Relaxed structures from a DFT study of an interstitial O2 molecule in amorphous In-Ga-Zn oxide (In:Ga:Zn = 5:1:3)

They can include metastable forms and reference structures, such as a clean host or a free molecule. Learned potentials proposed many of the starting structures, and made any amorphous part.

A periodic cell (Ga8In40O96Zn24), relaxed in r2SCAN:
168
Lattice="12.9704 0 0 0 12.9704 0 0 0 12.9704" pbc="T T T"
O 10.669 6.93 0.068
O 10.302 2.707 0.168
O 0.363 4.386 0.215
Zn 12.13 11.193 0.38
In 11.209 4.857 0.51
O 10.44 10.161 0.566
O 7.433 1.708 0.697
In 7.21 4.154 0.936
Zn 4.054 4.395 0.961
O 2.937 6.037 1.038
O 11.019 12.846 0.963
In 4.087 7.821 1.132
In 1.171 2.602 1.168
Zn 4.349 0.672 1.27
O 5.896 8.884 1.262
In 2.665 11.256 1.412
O 2.371 0.787 1.52
O 2.6 9.17 1.531
Zn 7.56 7.805 1.642
O 4.709 11.735 1.637
Zn 9.359 2.078 1.693
O 0.558 11.211 1.792
In 6.551 10.704 2.041
O 7.459 5.982 2.124
In 0.547 8.997 2.111
Ga 10.155 9.864 2.276
O 5.115 4.03 2.475
O 10.699 5.147 2.497
Zn 6.922 1.528 2.614
O 8.393 9.358 2.644
O 8.055 3.259 2.651
O 0.54 6.998 2.766
In 11.553 0.215 2.854
O 0.042 1.879 2.873
O 5.008 1.284 3.033
O 2.082 3.901 2.958
O 11.51 8.861 3.046
O 7.104 12.502 3.056
Zn 5.815 5.689 3.236
In 2.286 5.996 3.163
O 4.38 7.032 3.159
O 9.827 1.23 3.43
O 10.401 11.327 3.406
In 1.565 0.385 3.452
O 2.951 11.84 3.619
In 3.837 2.896 3.714
In 8.902 5.006 3.676
In 11.693 6.598 3.861
In 4.969 12.334 3.949
O 5.596 10.29 4.109
O 0.954 9.64 4.322
In 8.751 12.424 4.318
O 12.839 12.433 4.331
O 9.616 6.822 4.57
In 0.557 3.14 4.688
O 6.906 5.011 4.661
In 8.77 8.808 4.697
In 11.991 10.394 4.682
O 2.325 1.796 4.773
In 4.862 8.32 4.774
O 12.44 4.875 4.901
O 6.939 7.981 4.919
Zn 2.297 10.846 5.085
O 2.521 6.5 5.215
O 7.681 1.267 5.364
In 9.95 1.883 5.565
O 4.661 3.238 5.578
O 9.164 3.793 5.551
O 8.131 10.822 5.604
In 1.466 8.187 5.745
O 10.408 9.5 5.725
In 6.844 3.192 5.768
O 12.507 7.442 5.75
O 10.296 12.755 5.802
O 3.421 9.404 5.857
O 12.089 2.024 6.023
Zn 6.258 10.663 5.994
O 5.186 12.461 6.114
In 7.145 6.399 6.229
In 12.636 0.055 6.378
O 1.531 3.825 6.463
O 1.82 12.157 6.455
O 5.082 7.033 6.554
Ga 3.19 3.084 6.731
O 12.342 11 6.827
Zn 6.761 0.479 6.934
In 0.019 5.479 6.854
Zn 3.408 6.106 6.956
Zn 11.191 8.358 7.065
In 9.721 11.207 7.132
Zn 3.541 12.82 7.142
O 7.265 4.648 7.356
Zn 9.165 3.906 7.567
O 1.617 9.021 7.713
O 5.799 9.905 7.734
O 9.734 2.012 7.755
O 6.248 2.194 7.776
O 3.14 1.608 7.863
O 3.785 4.439 7.949
In 3.704 9.559 8.023
O 1.635 6.241 8.146
O 7.787 7.404 8.071
In 1.072 11.05 8.123
O 7.872 12.314 8.144
O 11.824 4.354 8.213
O 11.877 7.054 8.244
Zn 5.64 4.114 8.315
Zn 5.967 7.855 8.27
O 0.292 0.806 8.441
In 11.755 2.323 8.393
O 10.226 9.608 8.396
O 10.674 12.352 8.703
O 3.162 11.488 8.78
O 4.253 7.828 9.044
Ga 1.804 1.646 9.117
Zn 2.3 4.763 9.243
In 0.66 7.849 9.288
In 6.587 11.076 9.326
In 9.163 0.642 9.399
O 9.283 4.504 9.379
Zn 7.875 5.847 9.37
Zn 9.046 8.587 9.48
Zn 6.126 1.801 9.647
In 11.101 5.769 9.726
O 6.042 5.438 9.762
O 0.326 10.092 9.819
O 1.246 3.256 9.857
In 11.377 10.874 9.926
O 5.915 12.884 10.23
O 10.788 1.864 10.326
O 9.283 6.896 10.394
O 7.757 9.764 10.45
O 4.712 2.987 10.46
O 7.862 1.92 10.631
O 2.567 0.847 10.665
Ga 3.659 7.444 10.72
O 5.033 10.307 10.684
O 2.085 8.28 10.817
O 3.229 5.552 10.94
O 12.485 7.032 10.865
In 3.945 12.064 10.857
Ga 5.01 4.748 11.059
O 10.544 9.354 11.089
In 9.405 3.373 11.184
Zn 12.953 3.349 11.367
O 11.327 4.431 11.354
O 9.14 12.556 11.407
O 12.275 12.077 11.541
Ga 3.662 2.07 11.659
Zn 1.337 9.829 11.65
Zn 1.063 -0.001 11.853
In 6.24 9.244 12.045
In 7.14 0.334 12.117
O 4.814 7.674 12.1
Ga 11.665 8.179 12.069
In 9.021 10.506 12.102
In 11.116 0.856 12.161
Ga 9.011 6.742 12.21
O 2.331 11.459 12.187
O 4.739 0.746 12.388
O 0.21 1.667 12.412
O 8.628 4.929 12.507
Zn 1.942 5.274 12.507
O 8.027 8.192 12.731
O 5.576 4.631 12.757
O 2.872 3.22 12.86
O 12.959 9.175 12.939
O 7.162 11.174 12.957

A periodic cell (Ga8In40O98Zn24, net moment 2 μB), relaxed in r2SCAN:
170
Lattice="12.9704 0 0 0 12.9704 0 0 0 12.9704" pbc="T T T"
O 0.016 9.16 0.006
O 10.179 2.504 0.136
O 10.651 6.885 0.107
O 0.342 4.417 0.194
In 11.25 4.855 0.415
Zn 12.219 11.144 0.38
O 6.64 1.569 0.564
O 10.5 10.076 0.567
In 7.07 4.056 0.808
Zn 3.997 4.409 0.814
O 2.896 6.066 0.992
O 11.166 12.718 0.986
In 4.098 7.81 1.094
Zn 4.703 0.831 1.194
In 1.189 2.694 1.214
O 5.913 8.87 1.248
In 2.816 11.284 1.38
O 2.68 9.211 1.543
Zn 7.601 7.813 1.611
O 4.811 11.828 1.627
O 0.726 11.312 1.772
O 2.722 1.365 1.941
Zn 9.821 2.63 2.037
O 7.408 5.959 1.953
In 0.644 9.085 2.136
In 6.587 10.679 2.052
O 10.546 4.489 2.297
Ga 10.193 9.911 2.29
O 5.021 4.047 2.352
Zn 7.119 1.399 2.479
O 7.938 3.17 2.46
O 8.417 9.373 2.613
O 0.547 7.051 2.728
In 11.57 0.216 2.868
O 0.035 1.886 2.885
O 1.973 3.974 3.013
O 7.25 12.458 2.995
O 5.24 1.31 3.147
Zn 5.736 5.705 3.069
In 2.294 6.027 3.136
O 4.362 7.086 3.14
O 11.616 8.981 3.051
In 8.836 5.101 3.447
In 1.599 0.434 3.504
O 9.894 1.284 3.467
In 3.761 2.773 3.509
O 10.413 11.345 3.452
O 3.017 11.907 3.611
In 11.801 6.804 3.934
O 9.713 6.948 3.995
In 5.048 12.385 3.958
O 5.646 10.315 4.109
O 1.006 9.665 4.333
In 8.79 12.466 4.365
O 12.866 12.458 4.355
O 6.869 5.189 4.496
In 0.467 3.224 4.639
In 8.791 8.827 4.657
In 12.028 10.413 4.722
In 4.92 8.339 4.77
O 2.295 1.875 4.879
O 12.352 4.985 4.883
O 8.981 3.723 5.068
O 7.003 8.024 5.083
Zn 2.357 10.881 5.06
O 2.485 6.507 5.186
In 6.836 3.218 5.27
O 7.682 1.241 5.409
O 4.662 3.187 5.41
In 9.911 1.98 5.576
O 8.165 10.834 5.607
O 10.427 9.448 5.718
O 12.553 7.525 5.815
In 1.538 8.226 5.772
O 3.466 9.426 5.847
O 10.311 12.794 5.856
O 12.011 2.114 6.01
Zn 6.297 10.679 6.024
O 5.228 12.466 6.153
In 7.05 6.319 6.269
In 12.551 0.101 6.38
O 1.445 3.875 6.407
Ga 3.083 2.987 6.481
O 5.038 7.027 6.533
O 1.819 12.142 6.454
O 10.174 5.249 6.608
O 9.604 6.332 6.674
O 12.324 11.001 6.831
In 0.036 5.503 6.868
Zn 3.392 6.035 6.88
Zn 6.77 0.529 6.995
O 7.091 4.418 7.081
Zn 11.217 8.388 7.136
In 9.718 11.182 7.133
Zn 3.547 12.788 7.141
O 1.645 9.021 7.733
O 5.816 9.884 7.743
O 3.112 1.605 7.752
O 9.649 1.945 7.753
O 3.701 4.333 7.792
In 3.719 9.572 8.023
O 6.496 2.128 8.109
Zn 8.263 3.232 8.1
Zn 5.51 3.912 8.139
O 1.662 6.255 8.121
In 1.067 11.037 8.106
O 7.683 7.283 8.17
O 7.859 12.271 8.19
O 0.186 0.883 8.335
O 11.906 7.054 8.296
Zn 5.913 7.833 8.286
In 11.63 2.388 8.384
O 12.062 4.365 8.4
O 10.168 9.559 8.405
O 10.682 12.272 8.711
O 3.173 11.481 8.773
Ga 1.742 1.651 8.967
O 4.211 7.823 9.037
Zn 2.28 4.716 9.146
In 0.681 7.811 9.319
O 9.163 4.34 9.404
Zn 8.979 8.489 9.441
In 6.565 11.05 9.36
In 9.187 0.519 9.458
Zn 7.834 5.755 9.455
O 6.005 5.214 9.617
In 11.107 5.725 9.739
O 0.334 10.052 9.807
Zn 6.06 1.726 9.931
O 1.365 3.21 9.919
In 11.37 10.797 9.94
O 10.793 1.783 10.322
O 9.295 6.802 10.39
O 7.747 9.701 10.44
O 5.946 12.8 10.432
O 2.377 0.744 10.476
O 4.571 2.874 10.466
O 7.913 1.8 10.717
Ga 3.654 7.417 10.71
O 4.994 10.266 10.675
Ga 4.923 4.647 10.936
O 3.206 5.545 10.853
O 12.506 6.956 10.929
O 2.063 8.21 10.88
In 3.889 12.038 10.88
O 10.578 9.245 11.083
In 9.41 3.283 11.227
O 11.324 4.337 11.329
Zn 0.022 3.277 11.355
O 9.217 12.419 11.447
O 12.261 12.027 11.515
Ga 3.327 2.038 11.556
Zn 1.347 9.794 11.655
Zn 1.019 12.923 11.743
In 6.23 9.223 12.028
O 4.824 7.655 12.076
Ga 11.696 8.13 12.119
In 9.052 10.333 12.117
In 7.293 0.177 12.158
In 11.116 0.787 12.21
Ga 8.996 6.67 12.216
O 2.287 11.406 12.193
O 4.135 0.62 12.362
Zn 1.892 5.33 12.421
O 0.253 1.633 12.473
O 8.59 4.868 12.48
O 5.521 4.705 12.629
O 2.743 3.326 12.738
O 8.06 8.17 12.691
O 7.219 11.081 12.965

A periodic cell (Ga8In40O98Zn24, net moment 2 μB), relaxed in HSE06:
170
Lattice="12.9704 0 0 0 12.9704 0 0 0 12.9704" pbc="T T T"
O 7.233 11.049 0.003
O 10.133 2.449 0.102
O 10.662 6.894 0.082
O 0.346 4.421 0.205
In 11.277 4.891 0.411
Zn 12.22 11.142 0.382
O 6.6 1.439 0.551
O 10.482 10.111 0.578
In 7.109 4.173 0.813
Zn 4.004 4.391 0.832
O 2.917 6.07 1.015
O 11.236 12.749 0.994
In 4.106 7.817 1.116
Zn 4.705 0.787 1.169
In 1.186 2.694 1.221
O 5.922 8.874 1.258
In 2.806 11.256 1.377
O 2.675 9.192 1.547
Zn 7.618 7.835 1.605
O 4.788 11.792 1.629
O 0.739 11.269 1.766
O 2.708 1.387 1.956
Zn 9.791 2.626 2.002
O 7.421 5.984 1.985
In 0.64 9.08 2.132
In 6.581 10.685 2.056
O 10.51 4.483 2.245
Ga 10.197 9.926 2.299
Zn 7.089 1.392 2.447
O 7.91 3.169 2.396
O 4.993 4.066 2.391
O 8.432 9.373 2.636
O 0.549 7.06 2.748
In 11.564 0.241 2.882
O 0.037 1.9 2.893
O 1.97 3.983 3.022
O 11.621 8.996 3.049
O 7.241 12.444 3.011
O 5.22 1.292 3.143
Zn 5.73 5.707 3.1
In 2.29 6.026 3.136
O 4.375 7.109 3.159
In 1.603 0.455 3.51
O 9.877 1.28 3.452
In 3.76 2.765 3.511
In 8.853 5.099 3.458
O 10.418 11.362 3.453
O 3.008 11.926 3.613
In 11.819 6.826 3.967
O 9.737 6.936 4.008
In 5.038 12.383 3.96
O 5.646 10.323 4.118
O 0.993 9.67 4.344
O 12.87 12.474 4.346
In 8.786 12.465 4.365
O 6.882 5.192 4.508
In 0.465 3.239 4.638
In 8.798 8.815 4.666
In 12.025 10.432 4.711
In 4.933 8.361 4.773
O 2.292 1.889 4.876
O 12.361 5 4.897
O 8.968 3.698 5.025
O 7.013 8.03 5.115
Zn 2.35 10.887 5.052
O 2.478 6.518 5.173
In 6.844 3.221 5.276
O 7.679 1.248 5.418
O 4.67 3.173 5.406
In 9.9 1.977 5.563
O 8.179 10.841 5.618
O 10.435 9.447 5.701
O 12.571 7.531 5.83
In 1.545 8.232 5.755
O 3.468 9.428 5.843
O 10.304 12.798 5.851
O 11.996 2.113 5.976
Zn 6.308 10.706 6.034
O 5.223 12.473 6.15
In 7.005 6.31 6.274
In 12.547 0.115 6.368
O 1.454 3.884 6.393
Ga 3.085 2.984 6.472
O 5.026 7.046 6.53
O 1.813 12.137 6.463
O 10.158 5.213 6.663
O 9.624 6.283 6.678
O 12.323 11.023 6.813
In 0.054 5.495 6.877
Zn 3.384 6.026 6.857
Zn 6.771 0.536 7.004
O 7.094 4.413 7.079
Zn 11.247 8.412 7.14
In 9.726 11.185 7.127
Zn 3.539 12.787 7.153
O 3.09 1.609 7.743
O 9.648 1.943 7.744
O 1.649 9.008 7.717
O 3.709 4.333 7.777
O 5.81 9.909 7.755
In 3.716 9.568 8.011
O 6.489 2.127 8.134
Zn 8.248 3.211 8.126
Zn 5.513 3.906 8.15
O 1.665 6.248 8.124
In 1.065 11.011 8.079
O 7.678 7.261 8.155
O 7.847 12.272 8.213
O 0.163 0.929 8.303
O 11.912 7.043 8.29
Zn 5.93 7.886 8.263
In 11.605 2.398 8.376
O 12.065 4.361 8.402
O 10.17 9.562 8.392
O 10.666 12.254 8.716
O 3.166 11.458 8.773
Ga 1.722 1.663 8.956
O 4.241 7.861 9.058
Zn 2.31 4.718 9.152
In 0.685 7.801 9.301
O 9.167 4.324 9.416
Zn 7.843 5.745 9.443
Zn 8.971 8.493 9.421
In 6.56 11.056 9.382
In 9.194 0.51 9.461
O 6.025 5.175 9.641
In 11.126 5.718 9.742
O 0.319 10.049 9.773
O 1.383 3.216 9.929
In 11.372 10.8 9.941
Zn 6.068 1.719 9.961
O 10.799 1.775 10.316
O 9.317 6.804 10.364
O 7.737 9.693 10.439
O 2.355 0.742 10.45
O 4.57 2.865 10.494
O 5.938 12.796 10.457
O 7.934 1.78 10.713
Ga 3.662 7.429 10.713
O 5.008 10.29 10.705
O 2.061 8.208 10.847
O 3.233 5.554 10.862
O 12.507 6.961 10.908
In 3.875 12.033 10.887
Ga 4.931 4.634 10.954
O 10.583 9.261 11.086
In 9.419 3.27 11.229
O 11.323 4.34 11.345
Zn 0.026 3.274 11.362
O 9.217 12.39 11.438
Ga 3.293 2.038 11.545
O 12.26 12.027 11.509
Zn 1.339 9.78 11.638
Zn 1.023 12.92 11.741
In 6.229 9.231 12.042
In 7.319 0.138 12.146
O 4.806 7.687 12.095
Ga 11.707 8.134 12.095
In 9.051 10.316 12.115
In 11.127 0.779 12.207
Ga 9.017 6.683 12.183
O 2.279 11.386 12.188
O 4.039 0.601 12.364
O 8.593 4.891 12.448
Zn 1.92 5.321 12.448
O 0.26 1.638 12.477
O 5.526 4.693 12.648
O 2.74 3.332 12.742
O 8.06 8.157 12.68
O 0.012 9.149 12.969

A periodic cell (Ga8In40O96Zn24), relaxed in HSE06:
168
Lattice="12.9704 0 0 0 12.9704 0 0 0 12.9704" pbc="T T T"
O 10.681 6.92 0.046
O 7.178 11.149 0.003
O 10.299 2.711 0.147
O 0.36 4.387 0.219
Zn 12.13 11.201 0.391
In 11.213 4.851 0.503
O 10.425 10.194 0.574
O 7.465 1.605 0.708
In 7.243 4.245 0.931
Zn 4.06 4.378 0.985
O 11.07 12.88 0.968
O 2.955 6.038 1.063
In 1.153 2.605 1.164
In 4.098 7.822 1.155
Zn 4.31 0.644 1.266
O 5.9 8.893 1.272
In 2.672 11.211 1.408
O 2.34 0.8 1.502
O 2.596 9.142 1.546
Zn 9.314 2.05 1.645
Zn 7.574 7.828 1.642
O 4.695 11.713 1.633
O 0.587 11.184 1.782
O 7.454 6.007 2.142
In 0.538 8.991 2.106
In 6.54 10.709 2.051
Ga 10.156 9.886 2.281
O 5.072 4.031 2.528
O 10.695 5.148 2.482
Zn 6.887 1.524 2.59
O 8.037 3.284 2.593
O 8.406 9.363 2.664
O 0.539 7.005 2.784
In 11.517 0.258 2.872
O 0.026 1.889 2.858
O 4.981 1.271 3.026
O 2.071 3.908 2.967
O 11.521 8.895 3.036
O 7.08 12.487 3.085
In 2.281 5.993 3.164
O 4.394 7.05 3.176
Zn 5.809 5.678 3.252
In 1.541 0.369 3.403
O 9.783 1.235 3.423
O 10.391 11.351 3.403
O 2.947 11.85 3.61
In 3.805 2.872 3.725
In 8.91 4.996 3.681
In 11.7 6.575 3.866
In 4.958 12.334 3.957
O 5.59 10.295 4.118
O 0.937 9.65 4.34
In 8.736 12.419 4.324
O 12.826 12.448 4.309
O 9.635 6.82 4.537
O 2.284 1.77 4.729
In 0.556 3.135 4.673
O 6.918 5.012 4.671
In 8.786 8.794 4.699
In 11.983 10.421 4.667
In 4.875 8.335 4.778
O 12.443 4.861 4.906
O 6.954 8 4.968
Zn 2.302 10.844 5.072
O 2.512 6.515 5.199
O 7.66 1.294 5.376
O 9.17 3.784 5.538
In 9.936 1.876 5.563
O 4.651 3.204 5.576
O 8.147 10.819 5.617
O 12.515 7.415 5.748
In 1.454 8.185 5.724
O 10.423 9.499 5.708
In 6.819 3.194 5.767
O 10.259 12.764 5.795
O 3.422 9.4 5.855
O 12.078 2.013 5.997
Zn 6.273 10.679 6.002
O 5.183 12.466 6.112
In 7.112 6.394 6.239
In 12.696 0.08 6.357
O 1.554 3.831 6.424
O 1.819 12.15 6.46
O 5.073 7.047 6.552
Ga 3.199 3.094 6.749
O 12.338 11.049 6.809
Zn 6.757 0.496 6.95
In 0.03 5.461 6.85
Zn 3.397 6.105 6.934
Zn 11.196 8.345 7.051
In 9.744 11.209 7.124
Zn 3.538 12.814 7.159
O 7.249 4.636 7.338
Zn 9.123 3.883 7.563
O 1.61 9.007 7.692
O 5.792 9.928 7.748
O 9.729 2.006 7.755
O 6.241 2.196 7.815
O 3.119 1.61 7.857
O 3.797 4.45 7.944
In 3.698 9.558 8.009
O 1.636 6.234 8.138
O 7.774 7.385 8.066
In 1.067 11.021 8.095
O 11.888 4.339 8.243
O 11.883 7.036 8.232
O 7.859 12.319 8.164
Zn 5.644 4.1 8.344
Zn 5.969 7.897 8.255
O 0.282 0.857 8.419
In 11.729 2.321 8.379
O 10.234 9.604 8.38
O 10.654 12.331 8.719
O 3.154 11.466 8.778
Ga 1.796 1.66 9.12
O 4.267 7.866 9.063
Zn 2.327 4.781 9.255
In 0.661 7.837 9.267
In 6.589 11.08 9.345
In 9.166 0.628 9.407
O 9.302 4.505 9.366
Zn 7.887 5.849 9.371
Zn 9.051 8.596 9.474
Zn 6.141 1.793 9.691
In 11.115 5.762 9.713
O 6.069 5.403 9.794
O 0.315 10.094 9.789
O 1.303 3.268 9.893
In 11.38 10.874 9.931
O 10.792 1.853 10.323
O 5.942 12.877 10.278
O 9.303 6.899 10.378
O 4.717 2.986 10.491
O 7.754 9.76 10.454
O 7.896 1.909 10.64
O 2.561 0.838 10.653
Ga 3.662 7.463 10.728
O 5.053 10.335 10.715
O 12.482 7.038 10.837
O 2.076 8.278 10.789
In 3.952 12.069 10.883
O 3.256 5.57 10.957
Ga 5.019 4.742 11.084
O 10.551 9.364 11.094
In 9.425 3.369 11.168
O 11.33 4.437 11.349
Zn 12.962 3.357 11.361
O 9.145 12.529 11.403
O 12.28 12.077 11.542
Zn 1.328 9.823 11.632
Ga 3.635 2.07 11.659
Zn 1.072 12.965 11.856
In 7.184 0.293 12.117
O 4.795 7.714 12.119
Ga 11.676 8.172 12.051
In 6.242 9.253 12.062
In 9.024 10.494 12.1
In 11.141 0.864 12.159
Ga 9.03 6.75 12.188
O 2.337 11.444 12.189
O 4.686 0.734 12.384
O 0.215 1.674 12.402
O 8.63 4.94 12.475
Zn 1.964 5.266 12.537
O 8.022 8.173 12.722
O 5.584 4.629 12.785
O 2.867 3.23 12.868
O 12.957 9.164 12.934

A periodic cell (Ga8In40O96Zn24), relaxed in r2SCAN:
168
Lattice="12.9704 0 0 0 12.9704 0 0 0 12.9704" pbc="T T T"
O 0.02 9.158 0.007
O 7.219 11.096 0.011
O 10.653 6.896 0.11
O 10.216 2.554 0.163
O 0.343 4.431 0.201
In 11.241 4.86 0.427
Zn 12.22 11.159 0.392
O 6.65 1.588 0.588
O 10.505 10.094 0.584
In 7.081 4.075 0.846
Zn 4.006 4.426 0.822
O 2.895 6.076 0.998
O 11.167 12.74 1.001
In 4.097 7.822 1.1
Zn 4.708 0.841 1.217
In 1.197 2.714 1.227
O 5.913 8.884 1.263
In 2.812 11.284 1.398
Zn 7.596 7.825 1.635
O 2.673 9.211 1.559
O 4.807 11.836 1.645
O 0.718 11.302 1.78
O 2.73 1.386 1.955
O 7.439 5.973 1.992
Zn 9.838 2.663 2.063
In 0.631 9.08 2.145
In 6.588 10.691 2.07
O 10.553 4.537 2.331
Ga 10.193 9.925 2.308
O 5.034 4.059 2.356
Zn 7.128 1.413 2.502
O 7.956 3.18 2.496
O 8.426 9.374 2.638
O 0.534 7.052 2.756
In 11.578 0.235 2.884
O 0.043 1.906 2.899
O 1.982 3.991 3.028
O 7.26 12.469 3.007
Zn 5.745 5.722 3.075
In 2.295 6.046 3.143
O 4.366 7.095 3.141
O 11.598 8.97 3.073
O 5.245 1.323 3.165
In 1.609 0.46 3.523
O 9.91 1.314 3.489
In 3.774 2.796 3.527
In 8.854 5.098 3.524
O 10.423 11.363 3.463
O 3.013 11.921 3.622
In 11.786 6.803 3.974
In 5.045 12.398 3.971
O 5.642 10.332 4.123
O 9.7 6.921 4.215
O 1.009 9.674 4.342
In 8.8 12.488 4.381
O 12.878 12.47 4.364
O 6.856 5.165 4.498
In 0.47 3.245 4.658
In 8.783 8.852 4.694
In 12.034 10.427 4.731
In 4.909 8.347 4.778
O 2.303 1.897 4.896
O 12.322 4.984 4.914
O 6.99 8.014 5.031
Zn 2.358 10.893 5.074
O 8.997 3.773 5.181
O 2.515 6.538 5.189
In 6.849 3.218 5.308
O 7.693 1.247 5.419
O 4.667 3.198 5.432
In 9.931 2.013 5.595
O 8.162 10.853 5.622
O 10.428 9.486 5.735
O 12.564 7.547 5.832
In 1.547 8.239 5.788
O 3.473 9.444 5.867
O 10.32 12.813 5.867
O 12.033 2.116 6.026
Zn 6.291 10.705 6.034
In 7.076 6.319 6.234
O 5.232 12.486 6.168
In 12.566 0.107 6.393
O 1.452 3.904 6.418
Ga 3.084 3.004 6.497
O 5.059 7.033 6.536
O 1.829 12.158 6.468
O 12.341 11.01 6.843
In 0.002 5.516 6.879
Zn 3.406 6.042 6.879
Zn 6.78 0.545 7.011
O 7.084 4.446 7.105
Zn 11.218 8.421 7.136
In 9.719 11.214 7.15
Zn 3.553 12.805 7.159
O 3.115 1.623 7.77
O 9.656 1.949 7.776
O 3.704 4.353 7.81
O 1.661 9.029 7.752
O 5.838 9.892 7.751
O 6.512 2.15 8.113
Zn 8.3 3.274 8.072
O 1.639 6.27 8.127
O 7.772 7.269 8.077
In 3.74 9.569 8.05
In 1.083 11.046 8.119
Zn 5.514 3.933 8.159
Zn 5.984 7.848 8.244
O 7.867 12.287 8.206
O 11.966 4.381 8.345
O 11.853 7.063 8.285
O 0.196 0.884 8.356
In 11.642 2.389 8.4
O 10.184 9.595 8.42
O 10.69 12.303 8.726
O 3.186 11.488 8.787
Ga 1.745 1.669 8.985
O 4.288 7.832 9.049
Zn 2.278 4.738 9.153
In 0.662 7.823 9.315
O 9.16 4.362 9.419
Zn 7.836 5.782 9.427
In 6.576 11.062 9.374
In 9.189 0.543 9.478
Zn 9.038 8.522 9.488
O 6.013 5.247 9.629
In 11.072 5.728 9.726
O 0.333 10.066 9.816
Zn 6.078 1.745 9.933
O 1.32 3.239 9.895
In 11.379 10.829 9.955
O 10.799 1.803 10.346
O 9.271 6.821 10.405
O 5.954 12.819 10.438
O 2.39 0.775 10.498
O 4.59 2.895 10.482
O 7.754 9.709 10.453
O 7.919 1.818 10.744
Ga 3.671 7.427 10.703
O 5.005 10.283 10.687
O 3.215 5.557 10.859
O 12.489 6.974 10.91
O 2.079 8.231 10.851
In 3.898 12.051 10.894
Ga 4.942 4.671 10.954
O 10.575 9.268 11.092
In 9.411 3.304 11.242
O 11.324 4.363 11.331
Zn 0.018 3.296 11.369
O 12.269 12.048 11.533
O 9.217 12.438 11.465
Ga 3.359 2.05 11.578
Zn 1.355 9.797 11.66
Zn 1.03 12.94 11.759
In 6.235 9.233 12.041
O 4.822 7.67 12.085
Ga 11.695 8.139 12.118
In 9.053 10.356 12.138
In 7.288 0.195 12.175
In 11.129 0.815 12.232
Ga 8.99 6.682 12.234
O 2.292 11.416 12.204
O 4.16 0.627 12.377
Zn 1.899 5.336 12.427
O 0.263 1.65 12.487
O 8.599 4.88 12.508
O 5.538 4.724 12.648
O 2.753 3.34 12.745
O 8.062 8.185 12.715
